Relaxed surfaces of VBe2 (P63/mmc)

Miller indices refer to the conventional cell with roughly a = 4.4 Å, c = 7.0 Å. A slab's termination, or an adsorbate's site, needn't be the most stable one. Unless it was free, the lattice is the bulk crystal's, which may come from another functional.

A (0001) slab (16 Be and 8 V atoms, net moment 4 μB), relaxed in r2SCAN with the first 8 atoms held:
24
Lattice="4.3477 0 0 -2.1739 3.7653 0 0 0 27.449" pbc="T T F"
V 2.174 1.255 12.14
Be 0 0 12.605
V 0 2.51 13.069
Be 1.111 0.641 14.38
Be 3.237 0.641 14.38
Be 2.174 2.483 14.38
V 0 2.51 15.69
Be 0 0 16.155
Be 1.082 0.625 7.408
Be 3.265 0.625 7.408
Be 2.174 2.515 7.408
V 0 2.51 8.559
Be 0 0 9.081
V 2.174 1.255 9.443
Be 0 1.288 10.809
Be -1.058 3.121 10.809
Be 1.058 3.121 10.809
V 2.174 1.255 16.656
Be 0 1.285 17.9
Be -1.061 3.123 17.9
Be 1.061 3.123 17.9
V 2.174 1.255 19.201
Be 0 0 19.647
V 0 2.51 20.125

A (10-10) slab (24 Be and 12 V atoms, net moment 0.3 μB), relaxed in r2SCAN:
36
Lattice="4.3477 0 0 0 7.0997 0 0 0 24.6557" pbc="T T F"
V 0 4.08 7.348
Be 2.174 5.376 7.315
V 0 6.616 7.344
Be 1.045 1.774 8.012
Be 3.303 1.774 8.012
Be 2.174 3.556 8.548
Be 2.174 0.012 8.582
Be 1.072 5.341 9.214
Be 3.276 5.341 9.214
V 0 0.444 9.783
Be 2.174 1.773 9.846
V 0 3.117 9.784
V 2.174 4.01 11.089
Be 0 5.332 11.053
V 2.174 6.625 11.096
Be 1.114 1.769 11.676
Be 3.233 1.769 11.676
Be 0 0 12.328
Be 0 3.55 12.328
Be 1.114 5.33 12.98
Be 3.233 5.33 12.98
V 2.174 0.475 13.56
Be 0 1.768 13.603
V 2.174 3.09 13.567
Be 2.174 5.326 14.81
V 0 3.982 14.872
V 0 6.655 14.873
Be 1.072 1.759 15.442
Be 3.276 1.759 15.442
Be 2.174 3.544 16.107
Be 2.174 7.088 16.074
Be 1.045 5.326 16.643
Be 3.303 5.326 16.643
V 0 0.483 17.312
Be 2.174 1.724 17.341
V 0 3.02 17.308

A (10-11) slab (32 Be and 16 V atoms, net moment 0.9 μB), relaxed in r2SCAN with the first 17 atoms held:
48
Lattice="4.3477 0 0 2.1739 8.0363 0 0 0 27.3586" pbc="T T F"
V 2.174 0.606 11.644
Be 4.348 1.777 12.233
V 4.348 4.33 12.198
Be 2.174 7.644 12.535
Be 2.174 5.475 12.836
V 2.174 2.922 12.871
V 4.348 6.646 13.426
Be 1.111 0.875 13.933
Be 3.237 0.875 13.933
Be 4.348 2.744 14.198
Be 3.237 4.612 14.463
Be 5.459 4.612 14.463
V 2.174 6.879 14.97
V 2.174 2.566 15.524
Be 2.174 0.013 15.56
Be 4.348 5.88 15.861
Be 4.348 3.711 16.163
Be 3.255 4.515 7.451
Be 5.44 4.515 7.451
Be 4.348 6.314 7.714
Be 1.071 0.076 7.979
Be 3.277 0.076 7.979
V 4.348 2.381 8.3
V 2.174 6.094 8.839
Be 2.174 3.554 8.926
Be 2.174 1.409 9.241
V 4.348 4.683 9.512
Be 4.348 7.244 9.571
V 4.348 0.389 10.08
Be 1.067 2.643 10.593
Be 3.281 2.643 10.593
Be 2.174 4.532 10.874
Be 3.281 6.372 11.147
Be 5.414 6.372 11.147
V 4.348 1.138 16.204
V 2.174 4.879 16.762
Be 3.236 7.135 17.273
Be 5.46 7.135 17.273
Be 2.174 0.959 17.516
Be 1.059 2.821 17.774
Be 3.289 2.821 17.774
V 4.348 5.08 18.302
V 4.348 0.785 18.84
Be 2.174 6.243 18.928
Be 2.174 4.095 19.13
Be 2.174 1.922 19.466
V 4.348 7.477 19.489
V 4.348 3.066 19.969

A (20-21) slab (48 Be and 24 V atoms, net moment 0.9 μB), relaxed in r2SCAN with the first 26 atoms held:
72
Lattice="4.3477 0 0 2.1739 14.6901 0 0 0 25.0561" pbc="T T F"
Be 2.174 2.466 10.497
V 2.174 13.852 10.919
Be 3.285 7.777 11.242
Be 5.411 7.777 11.242
V 4.348 10.099 11.223
Be 2.174 0.422 11.282
Be 2.174 5.897 11.407
Be 2.174 11.373 11.532
V 4.348 1.695 11.591
Be 1.063 4.017 11.572
Be 3.285 4.017 11.572
V 4.348 12.633 11.894
Be 2.174 9.329 12.317
V 4.348 6.025 12.739
V 2.174 2.272 13.043
Be 2.174 7.284 13.102
Be 3.285 14.64 13.062
Be 5.411 14.64 13.062
Be 2.174 12.76 13.227
Be 4.348 3.545 13.352
V 4.348 8.558 13.411
Be 3.285 10.88 13.392
Be 5.411 10.88 13.392
V 2.174 4.805 13.714
Be 4.348 1.501 14.137
V 4.348 12.887 14.559
V 2.174 0.086 7.383
Be 4.348 1.426 7.647
V 2.174 11.119 7.617
Be 3.246 8.753 7.721
Be 5.449 8.753 7.721
Be 4.348 6.86 7.897
Be 4.348 12.371 7.901
V 2.174 2.624 7.979
Be 1.094 4.93 8.027
Be 3.254 4.93 8.027
V 2.174 13.607 8.27
Be 4.348 10.343 8.675
V 2.174 6.96 9.062
Be 1.065 0.932 9.434
Be 3.283 0.932 9.434
V 4.348 3.196 9.381
Be 4.348 8.266 9.484
Be 4.348 13.74 9.625
Be 2.174 4.473 9.726
V 2.174 9.553 9.718
Be 3.241 11.85 9.758
Be 5.455 11.85 9.758
V 4.348 5.764 10.023
Be 1.11 6.789 14.884
Be 3.238 6.789 14.884
V 2.174 9.092 14.909
Be 2.174 14.148 14.903
Be 4.348 4.92 15.011
Be 4.348 10.388 15.148
V 2.174 0.763 15.245
Be 1.104 3.063 15.203
Be 3.244 3.063 15.203
V 2.174 11.675 15.561
Be 4.348 8.307 15.97
V 2.174 5.051 16.35
V 4.348 1.313 16.641
Be 3.249 13.691 16.627
Be 5.446 13.691 16.627
Be 4.348 6.267 16.736
Be 4.348 11.786 16.714
Be 3.246 9.903 16.912
Be 5.45 9.903 16.912
Be 2.174 2.619 16.979
V 2.174 7.533 17.029
V 4.348 3.874 17.272
Be 2.174 0.622 17.551

A (10-12) slab (32 Be and 16 V atoms, net moment 0.8 μB), relaxed in r2SCAN:
48
Lattice="4.3477 0 0 0 10.3496 0 0 0 24.7068" pbc="T T F"
V 0 2.78 7.426
Be 1.088 0.519 7.722
Be 3.26 0.519 7.722
V 2.174 8.588 8.037
Be 0 5.254 8.2
Be 2.174 2.141 8.577
Be 0 7.322 8.557
Be 0 9.451 8.885
V 2.174 6.088 8.969
Be 1.061 3.835 9.406
Be 3.287 3.835 9.406
V 0 1.607 9.598
V 2.174 10.297 9.819
Be 1.11 8.071 10.238
Be 3.238 8.071 10.238
V 0 5.779 10.511
Be 2.174 2.43 10.672
Be 2.174 4.592 11.078
Be 0 9.763 11.07
Be 2.174 6.727 11.484
V 0 3.333 11.618
Be 1.113 1.067 11.896
Be 3.235 1.067 11.896
V 2.174 9.147 12.252
V 0 7.594 12.455
Be 1.061 5.325 12.811
Be 3.286 5.325 12.811
V 2.174 3.059 13.089
Be 0 10.014 13.222
Be 0 1.8 13.629
Be 2.174 6.979 13.637
Be 0 3.962 14.035
V 2.174 0.613 14.196
Be 1.064 8.671 14.469
Be 3.284 8.671 14.469
V 0 6.444 14.888
V 2.174 4.785 15.108
Be 1.113 2.557 15.3
Be 3.235 2.557 15.3
V 0 0.304 15.738
Be 2.174 7.29 15.822
Be 0 4.251 16.13
Be 2.174 9.419 16.15
Be 2.174 1.138 16.507
V 0 8.153 16.67
Be 1.086 5.873 16.985
Be 3.262 5.873 16.985
V 2.174 3.612 17.281

A (11-22) slab (48 Be and 24 V atoms, net moment 5.7 μB), relaxed in r2SCAN:
72
Lattice="7.5305 0 0 0 8.3252 0 0 0 25.6832" pbc="T T F"
Be 2.48 0.404 7.45
V 5.014 5.69 8.013
V 6.236 1.51 8.063
Be 3.051 4.024 8.246
Be 0.638 8.171 8.229
Be 3.716 1.912 8.253
Be 6.965 4.023 8.322
Be 0.051 6.053 8.332
Be 4.343 8.164 8.261
V 1.243 2.253 8.485
V 2.52 6.478 8.494
Be 5.033 3.416 9.109
Be 6.244 7.596 9.123
V 1.273 4.539 9.818
V 2.49 0.365 9.855
Be 4.407 7.03 10.048
Be 7.529 0.773 10.073
Be 3.116 2.843 10.091
Be 6.89 2.867 10.051
Be 3.766 4.93 10.07
Be 0.643 7.008 10.093
V 6.266 5.328 10.243
V 5.031 1.168 10.258
Be 1.283 2.289 11.01
Be 2.484 6.432 10.998
V 5.026 3.384 11.67
V 6.265 7.555 11.702
Be 3.115 1.72 11.907
Be 0.009 3.794 11.911
Be 4.41 5.848 11.931
Be 0.641 5.869 11.879
Be 3.762 7.955 11.931
Be 6.892 1.71 11.957
V 1.249 0.016 12.16
V 2.518 4.194 12.16
Be 6.25 5.285 12.816
Be 5.046 1.148 12.868
V 1.247 2.239 13.523
V 2.517 6.417 13.523
Be 4.404 4.723 13.726
Be 3.124 0.564 13.804
Be 6.886 0.585 13.752
Be 3.756 2.638 13.772
Be 0.651 4.713 13.776
Be 0.003 6.803 13.753
V 6.269 3.048 14.013
V 5.031 7.203 13.981
Be 1.281 0.001 14.685
Be 2.482 4.144 14.673
V 5.03 1.104 15.44
V 6.264 5.265 15.426
Be 7.53 1.503 15.613
Be 0.649 3.59 15.593
Be 4.405 3.565 15.632
Be 3.767 5.66 15.61
Be 3.122 7.75 15.59
Be 6.889 7.728 15.635
V 1.275 6.068 15.828
V 2.492 1.894 15.865
Be 6.263 3.017 16.574
Be 5.052 7.162 16.56
V 2.522 4.18 17.198
V 1.245 8.28 17.19
Be 3.714 0.38 17.351
Be 0.715 2.409 17.438
Be 4.331 2.41 17.361
Be 0.049 4.52 17.43
Be 6.953 6.594 17.422
Be 3.128 6.587 17.454
V 5.06 4.922 17.62
V 6.282 0.743 17.67
Be 1.285 6.029 18.233

A (10-13) slab (48 Be and 24 V atoms, net moment 1.7 μB), relaxed in r2SCAN with the first 26 atoms held:
72
Lattice="4.3477 0 0 2.1739 13.3417 0 0 0 26.4003" pbc="T T F"
Be 4.348 3.919 11.106
Be 2.174 6.966 11.287
Be 4.348 10.012 11.469
V 4.348 0.011 12.015
Be 1.111 2.291 12.129
Be 3.237 2.291 12.129
V 2.174 4.593 12.23
V 4.348 6.151 12.349
Be 4.348 12.043 12.289
Be 3.285 8.453 12.449
Be 5.411 8.453 12.449
V 2.174 10.733 12.564
Be 2.174 0.732 13.109
Be 4.348 3.778 13.291
Be 2.174 6.825 13.473
V 4.348 10.165 14.018
Be 3.237 12.444 14.133
Be 5.459 12.444 14.133
V 4.348 1.406 14.233
Be 2.174 8.855 14.293
V 2.174 2.963 14.352
Be 1.111 5.266 14.452
Be 3.237 5.266 14.452
V 4.348 7.545 14.567
Be 2.174 10.885 15.113
Be 2.174 0.59 15.295
Be 2.174 13.256 7.397
Be 2.174 3.109 7.633
V 4.348 6.405 8.072
Be 3.269 8.702 8.221
Be 5.427 8.702 8.221
V 2.174 10.954 8.227
Be 2.174 5.081 8.347
V 4.348 12.554 8.362
Be 1.098 1.493 8.488
Be 3.25 1.493 8.488
V 4.348 3.775 8.563
Be 2.174 7.095 9.108
Be 4.348 10.196 9.276
Be 2.174 13.222 9.484
V 2.174 3.195 9.956
Be 1.064 5.479 10.157
Be 3.284 5.48 10.157
V 4.348 7.757 10.194
Be 4.348 1.902 10.307
V 2.174 9.362 10.32
Be 3.235 11.635 10.43
Be 5.46 11.635 10.43
V 2.174 0.575 10.579
Be 4.348 3.628 15.468
V 2.174 6.993 16.021
Be 3.291 9.253 16.14
Be 5.405 9.253 16.14
Be 4.348 5.655 16.281
V 4.348 11.528 16.278
Be 1.062 2.07 16.423
Be 3.286 2.07 16.423
V 2.174 13.142 16.385
V 2.174 4.345 16.62
Be 4.348 7.685 17.15
Be 2.174 10.708 17.305
Be 2.174 0.466 17.476
V 4.348 3.775 18
Be 1.092 6.054 18.087
Be 3.256 6.054 18.087
Be 2.174 2.474 18.236
V 2.174 8.332 18.163
V 4.348 9.994 18.282
Be 3.252 12.206 18.367
Be 5.443 12.206 18.367
V 4.348 1.159 18.513
Be 2.174 4.439 18.944

A (11-20) slab (40 Be and 20 V atoms), relaxed in r2SCAN:
60
Lattice="7.0997 0 0 0 7.5305 0 0 0 25.3817" pbc="T T F"
Be 5.325 0.584 7.355
Be 1.775 6.947 7.355
V 0.434 1.211 8.405
V 3.116 1.211 8.405
Be 5.325 2.495 8.378
Be 1.775 5.035 8.378
V 3.984 6.319 8.405
V 6.665 6.32 8.405
Be 0 3.765 8.459
Be 3.55 3.765 8.459
Be 1.775 3.125 9.435
Be 5.325 4.405 9.435
Be 5.325 0.635 9.453
Be 1.775 6.896 9.453
Be 1.775 1.29 10.534
V 4.01 2.493 10.492
V 6.64 2.493 10.492
V 0.46 5.037 10.492
V 3.09 5.038 10.492
Be 5.325 6.241 10.534
Be 0 0 10.555
Be 3.55 0 10.555
Be 5.325 0.647 11.644
Be 1.775 3.135 11.568
Be 5.325 4.395 11.568
Be 1.775 6.884 11.644
V 0.473 1.266 12.691
V 3.077 1.266 12.691
Be 5.325 2.486 12.691
Be 0 3.765 12.691
Be 3.55 3.765 12.691
Be 1.775 5.044 12.691
V 4.023 6.264 12.691
V 6.626 6.264 12.691
Be 5.325 0.647 13.737
Be 1.775 6.884 13.737
Be 1.775 3.135 13.813
Be 5.325 4.395 13.813
Be 0 0 14.827
Be 3.55 0 14.827
Be 1.775 1.29 14.848
Be 5.325 6.241 14.848
V 4.01 2.493 14.89
V 6.64 2.493 14.89
V 0.46 5.037 14.89
V 3.09 5.038 14.89
Be 5.325 0.635 15.929
Be 1.775 3.125 15.946
Be 5.325 4.405 15.946
Be 1.775 6.896 15.929
Be 0 3.765 16.923
Be 3.55 3.765 16.923
V 0.434 1.211 16.977
V 3.116 1.211 16.977
Be 5.325 2.495 17.004
Be 1.775 5.035 17.004
V 3.984 6.319 16.977
V 6.665 6.32 16.977
Be 5.325 0.584 18.026
Be 1.775 6.947 18.026

A (20-23) slab (56 Be and 28 V atoms, net moment 1 μB), relaxed in r2SCAN with the first 36 atoms held:
84
Lattice="4.3477 0 0 2.1739 18.1443 0 0 0 25.4326" pbc="T T F"
Be 1.063 5 10.786
Be 3.285 5 10.786
Be 2.174 14.047 10.818
Be 2.174 16.234 10.92
Be 4.348 0.277 11.021
Be 3.237 9.324 11.053
Be 5.459 9.324 11.053
V 4.348 2.794 11.454
V 4.348 15.089 11.613
V 4.348 7.135 11.7
Be 4.348 11.112 11.656
V 2.174 1.286 11.858
Be 2.174 3.803 12.292
Be 3.237 12.9 12.259
Be 5.459 12.9 12.259
Be 2.174 5.99 12.393
Be 2.174 8.178 12.494
Be 3.285 17.224 12.526
Be 5.411 17.224 12.526
V 2.174 10.694 12.928
Be 4.348 0.868 13.13
V 4.348 4.845 13.086
V 2.174 15.035 13.173
V 4.348 9.186 13.331
Be 1.111 2.656 13.733
Be 3.237 2.656 13.733
Be 4.348 11.703 13.765
Be 4.348 13.89 13.866
Be 1.063 6.98 14
Be 3.285 6.98 14
Be 4.348 16.078 13.967
V 2.174 0.45 14.401
V 2.174 4.791 14.647
Be 2.174 8.768 14.603
V 2.174 12.745 14.559
V 2.174 17.086 14.805
V 4.348 1.646 7.447
V 4.348 13.938 7.562
Be 2.174 0.487 8.039
Be 4.348 16.538 7.995
Be 2.174 2.65 8.086
Be 3.261 11.723 8.186
Be 5.434 11.723 8.186
V 2.174 5.113 8.564
V 2.174 17.51 8.63
V 2.174 9.491 8.8
Be 2.174 13.46 8.784
V 4.348 3.611 8.935
Be 4.348 6.181 9.343
Be 3.276 15.276 9.352
Be 5.42 15.276 9.352
Be 4.348 8.303 9.51
Be 4.348 10.483 9.527
Be 1.054 1.438 9.605
Be 3.294 1.438 9.605
V 4.348 13.08 9.886
V 2.174 7.166 10.146
Be 2.174 3.219 10.212
V 4.348 17.369 10.2
V 2.174 11.478 10.341
Be 4.348 1.438 15.217
Be 3.286 10.559 15.197
Be 5.41 10.559 15.197
Be 4.348 3.611 15.305
Be 4.348 5.857 15.392
Be 3.237 14.863 15.401
Be 5.459 14.863 15.401
V 4.348 8.385 15.927
V 2.174 2.47 16.027
Be 4.348 16.642 15.989
V 4.348 12.711 16.139
V 2.174 6.873 16.321
Be 1.093 0.208 16.568
Be 3.255 0.208 16.568
Be 2.174 9.411 16.712
Be 2.174 11.551 16.737
Be 1.106 4.711 16.777
Be 3.242 4.711 16.777
Be 2.174 13.627 16.772
V 2.174 16.2 17.198
Be 4.348 6.449 17.389
V 4.348 10.411 17.458
Be 1.09 8.193 17.992
Be 3.258 8.193 17.992

A (11-23) slab (56 Be and 28 V atoms, net moment 4.4 μB), relaxed in r2SCAN with the first 31 atoms held:
84
Lattice="7.5305 0 0 3.7653 9.6404 0 0 0 25.4524" pbc="T T F"
V 6.275 7.041 10.796
Be 8.813 3.921 10.882
Be 8.172 8.726 10.9
Be 4.407 8.758 10.865
V 6.275 0.802 10.968
Be 3.765 1.144 11.282
V 1.255 1.486 11.597
Be 3.124 3.202 11.665
Be 6.889 3.17 11.7
Be 10.013 8.006 11.683
V 5.02 4.886 11.769
Be 7.531 5.229 12.083
V 2.51 5.571 12.397
Be 5.048 2.451 12.483
Be 4.407 7.255 12.501
Be 8.172 7.287 12.466
V 6.275 8.971 12.569
Be 3.765 9.313 12.883
V 5.02 0.015 13.198
Be 3.124 1.699 13.301
Be 6.889 1.732 13.266
Be 6.248 6.536 13.284
V 8.786 3.416 13.37
Be 3.765 3.758 13.684
V 6.275 4.1 13.998
Be 1.283 0.98 14.084
Be 4.407 5.817 14.067
Be 8.172 5.784 14.102
V 10.041 7.501 14.17
Be 7.531 7.843 14.484
V 5.02 8.185 14.799
Be 3.806 9.593 7.418
V 2.522 0.275 7.678
Be 8.187 2.093 7.743
V 6.294 3.786 7.821
Be 8.819 6.894 7.844
Be 4.328 2.127 7.863
Be 3.734 4.092 8.195
V 8.765 4.448 8.42
Be 6.278 1.353 8.487
Be 3.14 6.181 8.505
Be 6.938 6.132 8.564
V 5.041 7.831 8.557
Be 7.515 8.146 8.973
V 10.042 8.517 9.179
Be 0.635 0.555 9.328
Be 4.415 0.588 9.289
V 2.495 2.257 9.338
Be 5.047 5.432 9.285
Be 7.535 2.631 9.707
V 5.037 2.968 9.931
Be 3.129 4.65 10.106
Be 6.882 4.686 10.074
Be 6.25 9.46 10.1
V 8.804 6.353 10.173
Be 3.78 6.718 10.483
Be 3.11 0.25 14.872
Be 6.891 0.212 14.913
Be 2.48 5.074 14.882
V 5.046 1.94 15.003
Be 7.536 2.272 15.292
V 2.51 2.628 15.577
Be 4.41 4.308 15.698
Be 8.178 4.333 15.671
Be 8.808 9.141 15.685
V 6.26 6.003 15.815
Be 3.757 6.362 16.045
V 8.783 6.718 16.428
Be 6.255 3.564 16.491
Be 6.865 8.395 16.483
Be 10.667 8.428 16.484
V 1.225 0.508 16.584
Be 3.766 0.819 16.847
V 6.252 1.174 17.126
Be 4.363 2.849 17.219
Be 5.005 7.636 17.245
Be 8.178 2.829 17.276
V 2.518 4.534 17.333
Be 7.572 4.902 17.587
Be 2.5 2.149 17.928
V 4.991 5.228 17.931
Be 6.921 6.859 17.919
Be 3.076 6.876 17.992
V 8.745 8.577 18.094

A (11-21) slab (40 Be and 20 V atoms, net moment 0.8 μB), relaxed in r2SCAN with the first 21 atoms held:
60
Lattice="7.5305 0 0 3.7653 7.425 0 0 0 24.9303" pbc="T T F"
V 2.51 1.677 10.782
Be 7.531 2.121 10.918
V 5.02 2.566 11.054
Be 4.407 0.113 11.414
Be 8.813 3.819 11.437
Be 0.641 0.099 11.46
V 5.02 5.071 11.821
Be 7.531 5.516 11.957
V 10.041 5.96 12.093
Be 3.124 3.507 12.454
Be 6.889 3.493 12.499
Be 6.248 7.213 12.477
V 6.275 1.041 12.86
Be 3.765 1.485 12.996
V 1.255 1.929 13.132
Be 5.048 3.182 13.516
Be 4.407 6.902 13.493
Be 8.172 6.888 13.539
V 8.786 4.435 13.899
Be 3.765 4.879 14.036
V 6.275 5.323 14.172
Be 8.155 1.479 7.392
Be 8.759 5.035 7.443
V 5.065 6.409 7.745
Be 7.521 6.768 7.912
V 10.006 7.208 7.988
Be 2.496 1.057 8.346
Be 3.128 4.759 8.346
Be 6.914 4.763 8.391
V 6.28 2.342 8.691
Be 3.749 2.744 8.943
V 8.785 3.18 9
Be 5.024 4.441 9.347
Be 0.644 0.767 9.358
Be 4.382 0.758 9.39
V 8.81 5.719 9.711
Be 3.778 6.161 9.883
V 6.265 6.586 9.985
Be 6.24 0.448 10.401
Be 3.141 4.135 10.439
Be 6.88 4.136 10.38
Be 6.894 2.862 14.503
Be 10.007 6.558 14.534
Be 3.133 2.858 14.576
V 2.496 0.424 15.001
Be 7.54 0.836 15.046
V 5.038 1.268 15.229
Be 8.147 6.229 15.546
Be 8.805 2.568 15.597
Be 4.403 6.238 15.58
V 5.033 3.828 15.965
Be 7.51 4.246 16.007
V 2.511 4.678 16.244
Be 6.844 2.201 16.551
Be 3.222 2.266 16.587
Be 6.251 5.929 16.616
V 9.995 7.19 16.933
Be 3.771 0.231 16.976
V 1.314 0.625 17.194
Be 4.357 5.532 17.539

A (21-30) slab (64 Be and 32 V atoms, net moment 1.5 μB), relaxed in r2SCAN:
96
Lattice="7.0997 0 0 0 11.5031 0 0 0 25.4707" pbc="T T F"
Be 5.324 4.707 7.348
V 3.985 10.757 7.411
V 6.673 10.751 7.407
Be 1.772 3.847 7.595
Be 1.771 9.509 7.613
Be 0.004 8.251 7.856
Be 3.554 8.258 7.859
Be 5.334 1.3 7.988
Be 5.328 6.957 8.042
V 0.407 5.738 8.222
V 3.144 5.736 8.216
Be 1.764 11.497 8.324
V 3.978 3.257 8.697
V 6.672 3.261 8.704
Be 5.333 9.066 8.708
Be 1.774 7.796 8.929
Be 1.777 2.085 9.04
Be 0.008 0.833 9.284
Be 3.54 0.838 9.28
Be 5.323 5.305 9.391
Be 5.328 11.097 9.471
V 0.438 9.901 9.591
V 3.116 9.903 9.589
Be 1.777 4.084 9.653
V 4.016 7.363 10.079
V 6.631 7.36 10.082
Be 5.325 1.658 10.189
Be 1.775 6.178 10.333
Be 1.774 0.422 10.431
Be 3.552 4.914 10.601
Be 7.099 4.916 10.601
Be 5.325 9.439 10.8
Be 5.324 3.662 10.853
Be 1.775 8.198 11.017
V 0.454 2.471 11.095
V 3.097 2.471 11.095
Be 5.32 5.759 11.571
V 4.017 11.491 11.588
V 6.631 11.493 11.589
Be 1.774 10.288 11.744
Be 1.779 4.505 11.82
Be 0 9.02 11.984
Be 3.549 9.02 11.982
Be 5.322 7.766 12.233
Be 5.324 2.076 12.267
Be 1.775 0.816 12.493
V 0.465 6.576 12.473
V 3.081 6.578 12.472
V 4.019 4.104 12.998
V 6.635 4.105 12.997
Be 5.324 9.865 12.978
Be 1.778 2.915 13.237
Be 1.776 8.605 13.204
Be 0 1.662 13.487
Be 3.55 1.661 13.489
Be 5.325 0.394 13.727
Be 5.321 6.176 13.65
Be 1.779 4.922 13.899
V 0.469 10.691 13.881
V 3.083 10.694 13.883
V 4.003 8.211 14.376
V 6.646 8.21 14.376
Be 5.324 2.483 14.454
Be 1.776 7.019 14.617
Be 1.775 1.243 14.671
Be 0.001 5.766 14.87
Be 3.548 5.768 14.87
Be 5.326 10.259 15.04
Be 5.325 4.503 15.137
Be 1.775 9.023 15.281
V 0.469 3.321 15.388
V 3.083 3.319 15.391
Be 5.323 6.597 15.818
V 3.984 0.779 15.882
V 6.662 0.781 15.879
Be 1.771 11.087 15.999
Be 1.776 5.376 16.079
Be 3.56 9.844 16.191
Be 7.092 9.848 16.186
Be 5.323 8.597 16.431
Be 5.326 2.885 16.542
Be 1.767 1.616 16.763
V 0.428 7.421 16.766
V 3.121 7.425 16.774
Be 5.336 10.688 17.147
V 6.693 4.944 17.249
V 3.956 4.945 17.255
Be 1.772 3.725 17.429
Be 1.766 9.381 17.482
Be 3.545 2.424 17.612
Be 7.096 2.43 17.615
Be 5.329 1.173 17.858
Be 5.328 6.834 17.876
Be 1.775 5.974 18.123
V 0.426 11.433 18.063
V 3.115 11.428 18.06

A (20-21) slab (96 Be and 48 V atoms, net moment 3.3 μB), relaxed in r2SCAN:
144
Lattice="4.3477 0 0 0 29.3802 0 0 0 25.4784" pbc="T T F"
Be 0 3.322 7.481
V 2.174 0.076 7.802
V 0 14.798 7.813
V 2.174 11.143 8.04
V 0 25.824 8.047
Be 0 1.338 8.093
Be 1.102 8.778 8.137
Be 3.246 8.778 8.137
Be 2.174 16.124 8.075
Be 1.074 23.448 8.141
Be 3.274 23.448 8.141
Be 0 6.888 8.302
Be 0 12.388 8.327
Be 2.174 21.561 8.319
V 2.174 2.643 8.407
Be 1.103 4.953 8.382
Be 3.245 4.953 8.382
V 0 17.313 8.409
Be 2.174 27.079 8.351
Be 1.083 19.636 8.463
Be 3.265 19.636 8.463
V 2.174 13.62 8.694
V 0 28.294 8.747
Be 0 10.365 9.098
Be 2.174 25.038 9.099
V 2.174 6.977 9.49
V 0 21.678 9.466
V 0 3.217 9.796
V 2.174 17.884 9.805
Be 1.069 0.914 9.875
Be 3.279 0.914 9.875
Be 0 8.296 9.898
Be 1.108 15.632 9.868
Be 3.239 15.632 9.868
Be 2.174 22.947 9.904
Be 2.174 4.498 10.124
V 2.174 9.581 10.132
Be 0 13.754 10.054
Be 0 19.184 10.148
Be 2.174 28.427 10.072
Be 1.108 11.868 10.182
Be 3.24 11.868 10.182
V 0 24.241 10.158
Be 1.064 26.551 10.198
Be 3.284 26.551 10.198
V 0 5.79 10.429
V 2.174 20.459 10.443
Be 2.174 2.472 10.923
Be 0 17.168 10.927
V 2.174 13.872 11.343
V 0 28.54 11.353
Be 2.174 0.413 11.734
Be 1.071 7.808 11.653
Be 3.276 7.808 11.653
V 0 10.129 11.651
Be 0 15.105 11.732
Be 1.107 22.441 11.665
Be 3.241 22.441 11.665
V 2.174 24.783 11.664
Be 2.174 5.913 11.814
Be 0 20.585 11.823
V 0 1.697 12.037
Be 1.059 4.044 11.971
Be 3.288 4.044 11.971
Be 2.174 11.388 11.959
V 2.174 16.391 12.04
Be 1.115 18.732 11.982
Be 3.233 18.732 11.982
Be 0 26.056 11.982
V 0 12.636 12.315
V 2.174 27.306 12.354
Be 2.174 9.352 12.726
Be 0 23.995 12.752
V 0 6.041 13.124
V 2.174 20.711 13.164
V 2.174 2.27 13.442
V 0 16.957 13.439
Be 2.174 7.291 13.496
Be 1.059 14.615 13.496
Be 3.289 14.615 13.496
Be 0 21.96 13.519
Be 1.115 29.303 13.508
Be 3.233 29.303 13.508
Be 0 3.554 13.745
Be 2.174 12.762 13.656
Be 2.174 18.242 13.747
Be 0 27.435 13.665
V 0 8.564 13.815
Be 1.067 10.906 13.813
Be 3.281 10.906 13.813
V 2.174 23.219 13.828
Be 1.103 25.54 13.826
Be 3.245 25.54 13.826
V 2.174 4.807 14.126
V 0 19.476 14.136
Be 0 1.495 14.555
Be 2.174 16.18 14.551
V 0 12.889 15.035
V 2.174 27.557 15.049
Be 1.11 6.797 15.28
Be 3.238 6.797 15.28
V 2.174 9.106 15.321
Be 2.174 14.163 15.33
Be 1.066 21.479 15.296
Be 3.282 21.479 15.296
V 0 23.767 15.346
Be 0 4.921 15.407
Be 2.174 19.593 15.425
Be 0 28.85 15.354
Be 1.105 3.054 15.603
Be 3.243 3.054 15.603
Be 0 10.4 15.574
Be 1.066 17.716 15.611
Be 3.282 17.716 15.611
Be 2.174 25.052 15.58
V 2.174 0.75 15.682
V 0 15.463 15.673
V 2.174 11.669 16.012
V 0 26.37 15.989
Be 0 8.309 16.379
Be 2.174 22.983 16.38
V 2.174 5.054 16.732
V 0 19.728 16.785
Be 1.091 13.711 17.016
Be 3.256 13.711 17.016
V 0 1.324 17.072
Be 0 6.268 17.128
V 2.174 16.034 17.069
Be 1.071 28.395 17.096
Be 3.276 28.395 17.096
Be 0 11.786 17.159
Be 2.174 20.959 17.152
Be 2.174 26.46 17.176
Be 1.1 9.9 17.337
Be 3.247 9.9 17.337
Be 1.072 24.569 17.341
Be 3.276 24.569 17.341
Be 2.174 2.629 17.386
V 2.174 7.523 17.431
Be 0 17.223 17.404
V 0 22.205 17.438
V 0 3.891 17.677
V 2.174 18.55 17.666
Be 2.174 0.645 17.997
